Relaxed structures from a DFT study of these cases:
- an O vacancy with added H near the interface of amorphous HfO2 on amorphous In2O3
- an O vacancy near the interface of amorphous HfO2 on amorphous In2O3

They can include metastable forms and reference structures, such as a clean host or a free molecule. Learned potentials proposed many of the starting structures, and made any amorphous part.

A periodic cell (HHf40In52O158, charge -1), relaxed in r2SCAN:
251
Lattice="11 0 0 0 11 0 0 0 26.2338" pbc="T T T"
O 10.904 9.512 0.018
Hf 7.74 8.17 0.197
Hf 5.598 5.488 0.322
O 9.549 7.176 0.265
O 5.869 9.487 0.266
O 0 4.601 0.415
In 9.872 0.268 0.589
O 1.1 0.841 0.572
In 1.825 5.72 0.554
O 3.914 6.464 0.554
O 7.764 0.887 0.739
O 2.74 3.691 1.005
O 2.823 9.663 1.137
In 5.758 0.357 1.386
In 0.785 2.934 1.418
In 4.376 8.303 1.426
O 3.802 1.275 1.602
O 6.532 7.225 1.671
O 8.686 9.354 1.669
O 9.936 2.001 1.88
In 10.724 8.338 1.896
In 7.952 2.861 2.031
O 5.595 4.621 2.109
O 1.495 7.239 2.093
In 2.145 0.153 2.45
O 6.117 2.029 2.64
In 4.203 3.078 2.695
O 1.026 4.748 2.908
O 8.253 4.688 3.107
O 0.222 10.188 3.087
O 5.646 10.158 3.216
O 1.394 1.952 3.295
In 7.502 9.146 3.321
O 4.275 7.486 3.403
In 6.492 5.945 3.461
In 10.17 5.341 3.619
O 9.996 7.455 3.728
In 2.375 6.433 3.784
In 10.314 1.4 3.896
O 8.274 1.944 4.068
O 3.51 4.51 4.183
O 7.144 7.574 4.531
O 2.71 10.545 4.495
In 6.362 0.926 4.551
O 4.361 1.992 4.641
O 10.433 3.403 4.746
In 1.578 3.6 4.671
In 4.261 9.032 4.853
O 7.911 10.389 4.944
In 0.825 9.588 5.055
O 2.259 8.032 5.284
In 8.312 3.578 5.447
O 6.42 5.003 5.418
O 1.269 5.582 5.57
O 10.732 0.459 5.692
O 9.249 5.487 5.687
In 8.957 7.516 5.651
In 4.811 3.703 5.812
In 3.224 0.86 6.121
O 5.131 10.679 6.149
O 6.714 2.378 6.188
O 1.851 2.543 6.442
O 10.386 8.872 6.471
O 4.638 7.899 6.641
In 9.015 10.539 6.659
In 10.761 4.929 7.04
In 2.632 6.705 6.99
In 6.034 6.318 7.148
O 4.191 5.178 7.242
O 7.6 7.876 7.206
O 9.649 3.08 7.409
In 0.342 1.571 7.53
O 4.235 2.32 7.457
O 1.903 10.864 7.566
In 6.03 1.339 7.834
In 5.761 9.3 7.872
O 1.587 4.997 8.134
O 7.433 10.747 8.08
O 10.104 6.452 8.337
O 10.151 0.073 8.395
In 2.979 3.577 8.542
O 7.294 5.128 8.588
O 1.714 7.663 8.576
In 0.372 9.221 8.576
O 4.728 10.918 8.964
In 8.28 7.139 9.104
O 5.946 7.607 9.113
In 8.709 3.467 9.319
O 1.529 2.121 9.355
In 2.678 0.29 9.559
O 6.636 2.365 9.566
In 0.738 6.026 9.739
O 9.564 8.84 9.702
O 10.485 4.303 9.941
In 8.656 10.789 10.001
O 4.049 4.141 10.197
In 6.038 4.463 10.166
O 1.373 9.934 10.403
O 9.325 1.789 10.611
In 5.61 0.792 10.799
O 6.672 9.969 10.835
In 0.37 2.845 11.097
O 7.92 7.277 11.197
In 5.667 7.966 11.164
O 3.636 1.046 11.292
O 7.84 4.25 11.275
O 3.557 7.407 11.253
O 1.669 4.746 11.514
O 0.452 7.142 11.455
O 5.732 5.864 11.735
In 9.683 8.258 11.824
In 1.986 8.594 11.871
In 3.652 5.4 11.974
O 9.014 10.277 12.065
In 8.287 2.576 12.406
O 6.709 1.205 12.466
O 1.05 1.671 12.766
O 10.221 3.686 12.847
In 7.671 5.827 12.756
In 3.108 2.165 12.969
In 0.241 5.505 12.971
O 4.433 3.692 13.126
O 5.816 8.645 13.18
In 7.124 10.258 13.17
O 0.206 9.015 13.305
O 9.497 6.773 13.422
O 3.124 9.061 13.555
In 10.24 10.817 13.645
O 9.265 1.602 14.005
O 7.202 3.494 14.15
O 3.988 6.093 14.18
O 1.541 4.055 14.254
O 3.676 0.997 14.581
Hf 0.158 2.668 14.557
O 6.714 6.018 14.593
O 8.78 9.374 14.62
Hf 4.529 8.108 14.74
Hf 5.389 4.321 14.815
O 0.794 6.476 14.77
In 2.248 10.44 14.807
O 6.885 0.35 15.116
O 0.513 0.563 15.148
Hf 10.458 7.987 15.153
Hf 2.44 5.524 15.55
Hf 7.939 2.219 15.606
O 9.693 3.618 15.652
O 1.198 8.864 15.728
O 6.237 8.451 15.812
O 3.589 3.867 15.93
O 3.879 9.768 16.072
Hf 4.928 0.637 16.197
O 5.894 2.616 16.237
O 9.218 6.517 16.27
O 3.352 7.219 16.349
O 9.141 0.796 16.532
Hf 7.153 6.828 16.465
Hf 8.052 10.06 16.477
O 0.933 2.481 16.564
O 5.692 5.367 16.722
O 9.997 9.282 16.849
Hf 9.404 4.717 17.299
Hf 0.097 0.841 17.395
O 1.765 5.079 17.397
Hf 2.254 8.545 17.401
O 8.021 3.233 17.456
O 6.272 10.75 17.477
O 3.651 1.185 17.612
Hf 2.566 3.143 17.672
O 7.809 8.372 17.786
O 1.484 10.431 17.886
Hf 6.241 3.996 18.018
O 0.666 7.493 18.143
O 7.656 5.617 18.252
O 4.401 3.45 18.566
O 10.619 4.476 18.794
Hf 9.905 8.62 18.792
O 8.524 10.385 18.819
O 1.484 1.682 18.93
O 9.995 1.717 18.889
Hf 6.594 9.71 19.147
O 3.171 9.051 19.204
Hf 2.919 0.166 19.374
Hf 1.201 5.817 19.401
O 5.835 7.878 19.39
O 3.164 6.25 19.602
O 2.122 3.888 19.666
O 9.086 7.188 19.896
O 4.966 10.772 19.869
O 6.139 4.489 20.08
Hf 0.226 2.877 20.198
Hf 7.155 6.424 20.212
O 10.516 9.86 20.24
Hf 9.116 0.644 20.398
Hf 4.084 3.697 20.54
Hf 4.038 7.67 20.515
O 7.236 1.785 20.59
O 0.55 7.414 20.682
O 3.657 1.725 20.781
H 10.935 1.045 20.919
O 7.14 10.22 21.078
O 0.284 4.935 21.213
O 1.998 10.729 21.217
O 9.477 2.688 21.348
O 8.403 5.194 21.318
Hf 5.646 0.799 21.5
O 5.501 6.66 21.522
Hf 0.876 9.107 21.732
Hf 7.487 3.489 21.807
Hf 9.909 6.553 21.844
O 3.211 4.745 22.018
O 7.818 7.625 21.983
O 1.156 2.575 22.066
O 5.381 2.868 22.134
O 2.819 8.06 22.065
O 9.245 0.173 22.404
O 10.036 8.554 22.644
O 4.295 10.948 22.731
Hf 2.494 1.082 22.822
Hf 8.044 9.584 22.875
Hf 1.322 4.478 23.048
Hf 10.251 1.799 23.21
O 6.48 4.781 23.229
O 0.641 6.484 23.259
Hf 6.538 6.794 23.379
O 8.204 2.802 23.53
O 6.801 0.32 23.556
Hf 4.477 4.398 23.626
O 6.186 8.824 23.672
O 0.817 0.6 23.759
O 1.195 9.046 23.822
O 3.053 2.816 23.852
O 9.193 6.304 23.897
O 10.755 3.667 24.015
O 4.603 6.434 23.998
Hf 2.669 7.319 24.019
O 2.511 5.246 24.546
Hf 5.059 10.322 24.525
Hf 10.499 7.887 24.68
O 8.618 9.04 24.804
O 3.145 0.416 24.867
O 3.571 8.907 24.93
O 9.406 1.168 25.003
Hf 7.465 1.767 25.084
In 9.41 4.742 25.311
O 6.919 6.57 25.44
O 4.999 3.89 25.532
O 5.501 1.141 25.596
O 1.324 7.428 25.627
Hf 1.828 10.053 25.578
In 3.561 2.235 25.884
O 7.849 3.618 26.205

A periodic cell (HHf40In52O158, charge -1), relaxed in r2SCAN:
251
Lattice="11 0 0 0 11 0 0 0 26.2338" pbc="T T T"
O 10.896 9.504 0.014
Hf 7.733 8.155 0.201
Hf 5.581 5.484 0.319
O 9.541 7.173 0.275
O 5.855 9.479 0.272
O 10.982 4.588 0.408
In 9.861 0.256 0.6
O 1.085 0.837 0.571
In 1.809 5.705 0.557
O 3.896 6.455 0.552
O 7.753 0.873 0.744
O 2.726 3.681 1.003
O 2.805 9.661 1.135
In 5.745 0.35 1.389
In 0.768 2.923 1.412
In 4.353 8.295 1.419
O 3.789 1.27 1.604
O 6.51 7.213 1.663
O 8.671 9.345 1.674
O 9.918 1.994 1.888
In 10.714 8.33 1.893
In 7.935 2.859 2.031
O 5.584 4.613 2.106
O 1.488 7.234 2.088
In 2.129 0.151 2.449
O 6.105 2.022 2.644
In 4.191 3.074 2.694
O 1.007 4.743 2.902
O 8.239 4.69 3.098
O 0.206 10.185 3.075
O 5.624 10.163 3.231
O 1.376 1.95 3.294
In 7.483 9.158 3.325
O 4.261 7.49 3.403
In 6.477 5.945 3.456
In 10.153 5.341 3.615
O 10.008 7.458 3.74
In 2.362 6.434 3.781
In 10.297 1.413 3.907
O 8.255 1.958 4.081
O 3.498 4.51 4.177
O 7.143 7.573 4.52
O 2.684 10.552 4.504
In 6.341 0.934 4.565
O 4.345 1.994 4.649
In 1.569 3.6 4.663
O 10.423 3.411 4.764
In 4.239 9.04 4.851
O 7.887 10.4 4.948
In 0.795 9.58 5.038
O 2.239 8.036 5.279
O 6.401 5.008 5.418
In 8.285 3.586 5.456
O 1.263 5.583 5.563
O 10.716 0.46 5.694
O 9.226 5.489 5.677
In 8.947 7.519 5.653
In 4.793 3.707 5.815
In 3.201 0.862 6.134
O 6.694 2.382 6.209
O 5.099 10.683 6.169
O 1.833 2.547 6.441
O 10.368 8.882 6.473
O 4.615 7.908 6.642
In 8.993 10.544 6.661
In 10.748 4.925 7.015
In 2.614 6.718 6.986
O 4.17 5.188 7.236
In 6.014 6.329 7.151
O 7.581 7.881 7.199
O 9.635 3.088 7.423
In 0.323 1.58 7.531
O 4.213 2.329 7.466
O 1.883 10.882 7.604
In 6.006 1.356 7.869
In 5.725 9.318 7.884
O 1.563 5.006 8.129
O 7.405 10.755 8.078
O 10.082 6.45 8.307
O 10.123 0.09 8.396
In 2.964 3.598 8.543
O 7.278 5.134 8.591
O 1.694 7.682 8.571
In 0.374 9.259 8.578
O 4.703 10.94 9.008
In 8.27 7.149 9.091
O 5.93 7.623 9.112
In 8.694 3.477 9.329
O 1.503 2.148 9.36
In 2.658 0.329 9.602
O 6.622 2.366 9.6
In 0.706 6.049 9.713
O 9.562 8.844 9.689
O 10.45 4.343 9.972
In 8.621 10.79 9.993
O 4.04 4.176 10.184
In 6.031 4.467 10.175
O 1.352 9.959 10.434
O 9.322 1.793 10.62
O 6.669 9.983 10.836
In 5.575 0.797 10.864
In 0.349 2.863 11.088
O 7.916 7.288 11.183
In 5.669 7.984 11.167
O 3.597 1.114 11.339
O 7.831 4.251 11.29
O 3.56 7.413 11.251
O 0.458 7.14 11.444
O 1.667 4.723 11.519
O 5.73 5.879 11.732
In 9.686 8.255 11.811
In 1.992 8.59 11.875
In 3.651 5.402 11.972
O 9.037 10.276 12.047
In 8.28 2.578 12.423
O 6.733 1.177 12.491
O 0.957 1.578 12.736
In 7.665 5.843 12.746
O 10.227 3.674 12.862
In 0.23 5.497 12.947
In 3.035 2.224 13.044
O 4.452 3.688 13.115
O 5.826 8.655 13.186
In 7.19 10.239 13.211
O 0.211 9.03 13.283
O 9.498 6.773 13.4
In 10.467 10.964 13.36
O 3.124 9.068 13.558
O 9.27 1.566 14.003
O 7.207 3.485 14.159
O 1.602 3.934 14.21
O 3.976 6.082 14.165
O 3.654 1.003 14.599
Hf 0.128 2.654 14.596
O 6.71 6.014 14.582
O 8.751 9.305 14.635
O 0.779 6.424 14.747
Hf 4.528 8.094 14.73
Hf 5.395 4.311 14.81
In 2.251 10.425 14.845
O 6.889 0.344 15.126
O 0.506 0.545 15.135
Hf 10.44 8.016 15.126
Hf 2.435 5.503 15.537
Hf 7.937 2.2 15.607
O 9.69 3.624 15.651
O 1.203 8.818 15.716
O 6.204 8.428 15.829
O 3.594 3.856 15.928
O 3.882 9.75 16.078
Hf 4.932 0.622 16.199
O 5.895 2.602 16.239
O 9.229 6.519 16.264
O 3.344 7.187 16.339
O 9.137 0.801 16.548
Hf 7.158 6.825 16.453
Hf 8.073 10.054 16.462
O 0.913 2.46 16.579
O 5.699 5.358 16.712
O 10.024 9.311 16.855
Hf 9.402 4.722 17.303
Hf 0.087 0.801 17.394
O 1.754 5.057 17.384
Hf 2.252 8.511 17.402
O 8.024 3.231 17.451
O 6.277 10.735 17.473
O 3.657 1.174 17.616
Hf 2.564 3.121 17.669
O 7.827 8.366 17.77
O 1.507 10.41 17.859
Hf 6.241 3.988 18.011
O 0.661 7.473 18.149
O 7.657 5.613 18.248
O 4.399 3.445 18.561
O 10.613 4.46 18.796
Hf 9.901 8.605 18.786
O 8.526 10.367 18.831
O 1.483 1.652 18.932
O 9.998 1.69 18.896
Hf 6.597 9.692 19.137
O 3.168 9.026 19.202
Hf 2.92 0.142 19.368
Hf 1.198 5.795 19.401
O 5.84 7.858 19.385
O 3.161 6.232 19.596
O 2.12 3.866 19.658
O 9.083 7.175 19.897
O 4.966 10.748 19.864
O 6.143 4.47 20.077
Hf 0.226 2.852 20.196
Hf 7.155 6.406 20.214
O 10.526 9.839 20.232
Hf 9.115 0.624 20.403
Hf 4.087 3.677 20.535
Hf 4.038 7.65 20.513
O 7.237 1.765 20.594
O 0.552 7.389 20.686
O 3.661 1.705 20.775
H 10.933 1.022 20.934
O 7.133 10.198 21.079
O 0.285 4.913 21.211
O 2.003 10.707 21.215
O 8.405 5.174 21.317
O 9.478 2.668 21.35
Hf 5.644 0.777 21.494
O 5.498 6.64 21.521
Hf 0.878 9.085 21.73
Hf 7.487 3.47 21.808
Hf 9.909 6.534 21.843
O 3.211 4.726 22.013
O 7.814 7.604 21.986
O 1.159 2.554 22.063
O 5.381 2.851 22.131
O 2.82 8.038 22.065
O 9.241 0.15 22.408
O 10.033 8.534 22.642
O 4.295 10.933 22.732
Hf 2.495 1.063 22.817
Hf 8.037 9.564 22.874
Hf 1.323 4.458 23.044
Hf 10.252 1.774 23.209
O 6.479 4.764 23.228
O 0.637 6.463 23.258
Hf 6.534 6.777 23.382
O 8.207 2.789 23.535
O 6.799 0.301 23.561
Hf 4.475 4.38 23.623
O 6.177 8.807 23.673
O 0.819 0.576 23.759
O 3.051 2.799 23.848
O 1.191 9.024 23.821
O 9.191 6.283 23.9
O 10.76 3.64 24.012
O 4.6 6.415 24.003
Hf 2.663 7.301 24.022
O 2.509 5.228 24.542
Hf 5.053 10.307 24.528
Hf 10.491 7.868 24.68
O 8.608 9.018 24.803
O 3.142 0.404 24.867
O 3.561 8.893 24.935
O 9.404 1.147 25.006
Hf 7.462 1.745 25.084
In 9.399 4.705 25.293
O 6.915 6.554 25.441
O 4.989 3.879 25.533
O 5.494 1.129 25.597
O 1.311 7.406 25.625
Hf 1.815 10.047 25.569
In 3.554 2.226 25.883
O 7.84 3.596 26.202

A periodic cell (HHf40In52O158, charge -1), relaxed in r2SCAN:
251
Lattice="11 0 0 0 11 0 0 0 26.2338" pbc="T T T"
O 7.756 3.66 0.013
O 10.86 9.468 0.022
Hf 7.694 8.085 0.221
Hf 5.704 5.367 0.339
O 9.519 7.122 0.278
O 5.788 9.381 0.338
O 10.968 4.553 0.436
In 1.837 5.631 0.513
O 3.972 6.32 0.483
O 1.021 0.823 0.583
In 9.784 0.198 0.652
O 7.688 0.872 0.767
O 2.701 3.643 0.994
O 2.722 9.689 1.102
In 4.129 8.202 1.307
In 5.696 0.286 1.431
In 0.736 2.882 1.418
O 3.758 1.248 1.611
O 6.645 6.991 1.618
O 8.652 9.333 1.655
O 9.875 1.959 1.911
In 10.76 8.274 1.873
O 1.608 7.224 2.021
In 7.892 2.825 2.079
O 5.593 4.522 2.14
In 2.094 0.14 2.46
O 6.079 1.956 2.681
In 4.174 3.028 2.723
O 1.015 4.745 2.909
O 0.202 10.132 3.069
O 8.235 4.639 3.151
O 1.354 1.94 3.299
O 4.286 7.473 3.324
In 7.512 9.168 3.339
O 5.642 10.153 3.294
In 6.473 5.912 3.467
In 10.151 5.306 3.63
O 10.059 7.423 3.719
In 2.376 6.397 3.767
In 10.277 1.402 3.933
O 8.24 1.935 4.118
O 3.495 4.495 4.184
O 7.178 7.555 4.491
O 2.69 10.531 4.499
In 6.337 0.909 4.603
O 4.323 1.985 4.672
In 1.562 3.591 4.678
O 10.419 3.393 4.764
In 4.263 9.018 4.807
In 0.81 9.552 5.036
O 7.921 10.383 4.962
O 2.268 8.004 5.242
O 6.397 5.006 5.429
In 8.28 3.582 5.473
O 1.256 5.57 5.573
In 8.966 7.506 5.644
O 10.734 0.436 5.697
O 9.239 5.48 5.694
In 4.791 3.695 5.834
In 3.2 0.842 6.141
O 6.675 2.39 6.222
O 5.111 10.683 6.171
O 1.831 2.533 6.447
O 10.39 8.857 6.467
O 4.639 7.902 6.608
In 9.015 10.517 6.678
In 2.621 6.704 6.977
In 10.749 4.924 7.053
O 4.176 5.183 7.241
In 6.023 6.324 7.16
O 7.6 7.88 7.191
O 9.628 3.075 7.413
In 0.325 1.572 7.538
O 4.204 2.311 7.484
O 1.89 10.866 7.601
In 6.004 1.342 7.874
In 5.742 9.309 7.868
O 1.577 5.01 8.136
O 7.419 10.753 8.074
O 10.107 6.477 8.32
O 10.14 0.076 8.403
In 2.961 3.587 8.556
O 7.288 5.135 8.585
O 1.722 7.681 8.567
In 0.387 9.243 8.592
O 4.718 10.913 9.003
In 8.284 7.155 9.092
O 5.943 7.622 9.107
In 8.69 3.458 9.324
O 1.503 2.139 9.364
In 2.671 0.318 9.585
O 6.626 2.365 9.595
In 0.729 6.051 9.732
O 9.576 8.85 9.705
O 10.464 4.33 9.914
In 8.636 10.787 10.006
O 4.041 4.195 10.179
In 6.034 4.471 10.17
O 1.362 9.964 10.44
O 9.332 1.786 10.624
O 6.706 9.983 10.821
In 5.6 0.78 10.857
In 0.346 2.884 11.089
O 7.933 7.295 11.181
O 3.578 7.437 11.25
In 5.695 7.991 11.172
O 3.621 1.127 11.289
O 7.844 4.246 11.265
O 1.663 4.745 11.51
O 0.474 7.164 11.452
O 5.745 5.884 11.725
In 9.7 8.266 11.832
In 2.006 8.604 11.886
In 3.655 5.431 11.959
O 9.054 10.284 12.079
In 8.293 2.587 12.426
O 6.751 1.182 12.484
In 7.705 5.831 12.723
O 0.979 1.619 12.751
O 10.226 3.694 12.84
In 3.058 2.224 12.983
In 0.242 5.514 12.976
O 4.427 3.719 13.091
O 5.814 8.714 13.176
In 7.211 10.257 13.239
O 0.229 9.066 13.322
In 10.495 0.007 13.366
O 9.518 6.793 13.405
O 3.105 9.073 13.577
O 9.292 1.6 14.022
O 7.195 3.538 14.129
O 1.55 4.019 14.24
O 3.994 6.113 14.169
O 3.71 0.975 14.48
O 6.747 6.09 14.526
Hf 0.14 2.684 14.639
O 0.821 6.528 14.721
Hf 4.524 8.126 14.737
O 8.781 9.334 14.708
Hf 5.379 4.392 14.776
In 2.266 10.449 14.873
O 6.926 0.414 15.117
O 0.529 0.573 15.155
Hf 10.501 8.082 15.161
Hf 7.94 2.282 15.605
O 9.677 3.714 15.602
Hf 2.424 5.55 15.564
O 6.204 8.491 15.813
O 1.23 8.879 15.814
O 3.594 3.91 15.891
Hf 4.938 0.652 16.113
O 3.91 9.784 16.061
O 5.904 2.675 16.254
O 9.287 6.605 16.267
Hf 7.199 6.911 16.384
O 3.335 7.238 16.35
Hf 8.086 10.151 16.494
O 9.128 0.92 16.599
O 0.859 2.488 16.633
O 5.744 5.461 16.622
O 10.079 9.548 16.956
Hf 9.414 4.786 17.263
Hf 0.081 0.767 17.43
O 3.551 1.228 17.376
O 8.051 3.31 17.442
O 1.647 5.089 17.356
O 6.235 10.773 17.437
Hf 2.291 8.535 17.509
Hf 2.624 3.123 17.691
O 7.873 8.431 17.73
Hf 6.23 4.101 17.957
O 1.545 10.44 17.959
O 0.589 7.55 18.136
O 7.639 5.691 18.211
O 4.319 4.044 18.465
O 10.536 4.472 18.822
Hf 9.861 8.658 18.803
O 8.403 10.438 18.85
O 1.418 1.701 18.97
O 10.035 1.559 19.074
Hf 6.5 9.774 19.13
H 3.602 2.206 19.184
O 3.354 9.211 19.198
Hf 1.141 5.847 19.344
Hf 2.939 0.331 19.417
O 3 6.547 19.37
O 5.868 7.908 19.391
O 2.072 3.954 19.658
O 5.017 0.025 19.858
O 9.039 7.202 19.908
O 6.211 4.383 20.073
Hf 0.189 2.946 20.151
Hf 7.142 6.396 20.194
O 10.435 9.896 20.274
Hf 4.048 3.546 20.442
Hf 8.916 0.599 20.465
Hf 4.012 7.72 20.472
O 7.202 1.76 20.67
O 0.479 7.415 20.66
O 7.119 10.207 21.11
O 3.57 1.653 21.159
O 0.244 4.902 21.21
O 1.889 10.728 21.204
O 8.425 5.145 21.294
O 9.542 2.5 21.382
O 5.444 6.618 21.433
Hf 5.607 0.788 21.65
Hf 0.816 9.093 21.723
Hf 7.46 3.485 21.827
Hf 9.889 6.521 21.841
O 3.19 4.636 21.919
O 1.03 2.43 22.024
O 7.772 7.577 22.011
O 2.769 8.065 22.014
O 5.409 2.841 22.173
O 9.297 0.114 22.42
O 9.99 8.51 22.655
O 4.252 10.781 22.769
Hf 2.47 1.008 22.854
Hf 8.035 9.527 22.901
Hf 1.309 4.406 22.999
O 6.45 4.788 23.191
O 0.673 6.451 23.187
Hf 10.216 1.775 23.318
Hf 6.409 6.797 23.335
O 6.768 0.32 23.58
O 8.194 2.797 23.567
Hf 4.429 4.365 23.567
O 6.158 8.82 23.684
O 2.981 2.787 23.831
O 1.148 9.021 23.818
O 0.772 0.569 23.885
O 9.257 6.248 23.913
O 4.492 6.428 23.852
O 10.76 3.642 24.035
Hf 2.588 7.288 23.972
O 2.491 5.195 24.486
Hf 5.007 10.25 24.585
Hf 10.459 7.839 24.689
O 8.584 8.991 24.819
O 3.134 0.405 24.879
O 3.494 8.861 24.972
O 9.33 1.144 25.073
Hf 7.395 1.761 25.119
In 9.388 4.713 25.337
O 6.86 6.55 25.359
O 5.002 3.83 25.464
Hf 1.727 10.107 25.536
O 5.462 1.072 25.634
O 1.259 7.317 25.603
In 3.552 2.227 25.878

A periodic cell (HHf40In52O158, net moment 1 μB), relaxed in r2SCAN:
251
Lattice="11 0 0 0 11 0 0 0 26.2338" pbc="T T T"
O 10.868 9.486 0.003
O 9.506 7.128 0.245
Hf 7.702 8.133 0.225
O 5.821 9.474 0.225
Hf 5.551 5.519 0.345
O 0.009 4.566 0.384
O 3.865 6.494 0.501
O 1.05 0.838 0.56
In 1.793 5.715 0.629
In 9.831 0.236 0.652
O 7.734 0.848 0.735
O 2.723 3.7 1.005
O 2.783 9.7 1.092
In 5.735 0.345 1.4
In 0.759 2.918 1.422
In 4.299 8.314 1.455
O 3.783 1.28 1.61
O 6.461 7.192 1.618
O 8.658 9.32 1.663
O 9.888 2 1.893
In 10.722 8.34 1.919
In 7.924 2.908 2.058
O 5.565 4.621 2.105
O 1.529 7.289 2.087
In 2.117 0.158 2.46
O 6.107 2.028 2.624
In 4.192 3.078 2.724
O 1.009 4.78 2.879
O 8.265 4.817 2.895
O 0.184 10.204 3.049
O 5.612 10.152 3.198
O 1.358 1.966 3.281
O 4.255 7.494 3.41
In 7.493 9.21 3.354
In 6.499 5.946 3.458
In 10.136 5.344 3.611
In 2.351 6.455 3.809
O 10.056 7.472 3.758
In 10.263 1.454 3.929
O 8.231 2.078 4.104
O 3.498 4.516 4.184
O 7.172 7.586 4.493
O 2.668 10.567 4.493
In 6.334 0.974 4.581
O 4.356 1.998 4.653
In 1.576 3.613 4.658
O 10.435 3.442 4.77
In 4.222 9.047 4.866
O 7.907 10.494 4.919
In 0.775 9.596 5.033
O 2.231 8.06 5.291
O 6.419 4.996 5.409
In 8.292 3.579 5.599
O 1.281 5.596 5.564
O 10.701 0.479 5.693
O 9.214 5.494 5.653
In 8.962 7.526 5.664
In 4.792 3.711 5.836
In 3.198 0.862 6.143
O 5.088 10.671 6.161
O 6.681 2.376 6.258
O 1.834 2.552 6.431
O 10.36 8.906 6.481
O 4.606 7.895 6.649
In 8.979 10.555 6.675
In 10.767 4.946 6.983
In 2.629 6.738 7.003
In 6.018 6.327 7.151
O 7.568 7.894 7.182
O 4.176 5.186 7.254
O 9.638 3.121 7.441
In 0.329 1.591 7.532
O 4.203 2.32 7.482
O 1.875 10.89 7.621
In 5.997 1.359 7.918
In 5.71 9.319 7.883
O 1.558 5.018 8.137
O 7.396 10.749 8.099
O 10.062 6.452 8.274
O 10.116 0.118 8.405
In 2.966 3.612 8.549
O 7.29 5.135 8.595
O 1.691 7.705 8.583
In 0.385 9.3 8.57
O 4.703 10.934 9.041
In 8.261 7.172 9.08
O 5.95 7.632 9.12
O 1.501 2.166 9.367
In 8.714 3.509 9.356
In 2.66 0.345 9.616
O 6.628 2.367 9.645
In 0.674 6.09 9.679
O 9.572 8.853 9.688
In 8.622 10.803 9.995
O 10.441 4.401 10.052
O 4.048 4.178 10.193
In 6.04 4.47 10.176
O 1.335 9.99 10.464
O 9.346 1.806 10.644
In 5.573 0.813 10.898
O 6.674 9.997 10.892
In 0.365 2.875 11.087
O 7.928 7.303 11.187
In 5.682 7.995 11.17
O 7.837 4.258 11.313
O 3.581 7.424 11.26
O 3.591 1.123 11.366
O 0.482 7.135 11.447
O 1.694 4.679 11.578
O 5.741 5.887 11.74
In 9.707 8.26 11.79
In 2.009 8.598 11.856
In 3.663 5.407 11.95
O 9.048 10.277 12.062
In 8.29 2.577 12.428
O 6.732 1.191 12.537
O 0.961 1.583 12.748
In 7.677 5.86 12.736
O 10.237 3.661 12.9
In 0.22 5.491 12.913
In 3.034 2.254 13.044
O 4.472 3.694 13.13
O 5.844 8.651 13.212
In 7.206 10.238 13.194
In 10.529 0.003 13.28
O 0.207 9.037 13.292
O 9.514 6.787 13.402
O 3.122 9.063 13.564
O 9.273 1.548 14.022
O 7.228 3.513 14.174
O 3.987 6.079 14.162
O 1.623 3.893 14.255
O 3.656 1.013 14.602
Hf 0.127 2.642 14.611
O 6.725 6.039 14.581
O 0.789 6.416 14.713
Hf 4.538 8.087 14.711
O 8.74 9.252 14.705
Hf 5.416 4.331 14.793
In 2.249 10.424 14.839
O 6.903 0.34 15.142
O 0.5 0.531 15.137
Hf 10.451 8.008 15.092
Hf 2.436 5.506 15.495
Hf 7.947 2.216 15.601
O 9.694 3.632 15.662
O 1.201 8.8 15.715
O 3.605 3.867 15.946
O 6.168 8.425 15.879
Hf 4.976 0.604 16.129
O 3.887 9.755 16.071
O 5.907 2.603 16.237
O 9.251 6.538 16.272
O 3.35 7.172 16.335
Hf 7.16 6.841 16.44
Hf 8.104 10.072 16.475
O 9.13 0.842 16.598
O 0.891 2.416 16.633
O 5.708 5.364 16.706
O 10.094 9.454 16.941
Hf 9.396 4.739 17.285
O 1.717 5.055 17.349
Hf 0.075 0.712 17.386
Hf 2.273 8.495 17.374
O 8.034 3.236 17.468
O 6.276 10.727 17.488
O 3.715 1.183 17.59
Hf 2.569 3.145 17.611
O 7.881 8.379 17.754
O 1.6 10.43 17.783
Hf 6.235 3.985 17.99
O 0.654 7.484 18.138
O 7.65 5.617 18.249
O 4.394 3.434 18.549
O 10.6 4.433 18.79
Hf 9.927 8.621 18.811
O 8.511 10.361 18.866
O 10.092 1.533 19.043
O 1.52 1.619 18.991
Hf 6.594 9.66 19.112
Hf 3.01 0.185 19.209
O 3.184 9.049 19.179
Hf 1.193 5.799 19.349
O 5.841 7.823 19.343
O 3.129 6.264 19.542
O 2.121 3.879 19.613
O 9.044 7.199 19.913
O 4.981 10.695 19.913
Hf 0.248 2.9 20.121
O 6.127 4.444 20.081
Hf 7.135 6.386 20.204
O 10.618 9.897 20.237
Hf 8.928 0.612 20.442
Hf 4.09 3.635 20.517
Hf 4.029 7.649 20.474
O 7.197 1.784 20.599
O 0.485 7.359 20.645
O 3.677 1.672 20.759
O 7.185 10.228 21.059
O 0.278 4.878 21.183
O 9.593 2.471 21.341
O 8.42 5.104 21.274
O 2.107 10.61 21.276
Hf 5.628 0.752 21.546
O 5.467 6.637 21.488
H 2.93 10.185 21.614
Hf 0.775 8.987 21.734
Hf 7.424 3.477 21.838
Hf 9.871 6.477 21.839
O 1.106 2.433 21.987
O 3.183 4.685 21.964
O 7.781 7.573 21.992
O 2.789 8.081 22.019
O 5.356 2.824 22.161
O 9.34 0.091 22.367
O 9.982 8.485 22.624
O 4.213 10.904 22.723
Hf 2.494 1.152 22.92
Hf 8.024 9.546 22.882
Hf 1.309 4.456 23.015
O 6.449 4.782 23.18
O 0.655 6.47 23.176
Hf 10.22 1.778 23.291
Hf 6.476 6.803 23.379
O 6.756 0.308 23.492
O 8.204 2.737 23.495
Hf 4.428 4.425 23.617
O 6.137 8.833 23.616
O 0.832 0.599 23.833
O 1.128 9.03 23.82
O 2.98 2.858 23.865
O 9.216 6.253 23.882
O 4.551 6.458 23.945
O 10.745 3.65 23.985
Hf 2.61 7.318 24.017
O 2.503 5.245 24.477
Hf 5.031 10.296 24.561
Hf 10.459 7.862 24.696
O 8.563 8.991 24.788
O 3.155 0.467 24.89
O 3.499 8.941 24.886
O 9.367 1.095 25.014
Hf 7.445 1.768 25.123
In 9.402 4.763 25.355
O 6.886 6.546 25.405
O 4.983 3.911 25.5
O 5.498 1.137 25.583
O 1.259 7.34 25.601
Hf 1.766 10.117 25.558
In 3.583 2.267 25.927
O 7.854 3.571 26.166
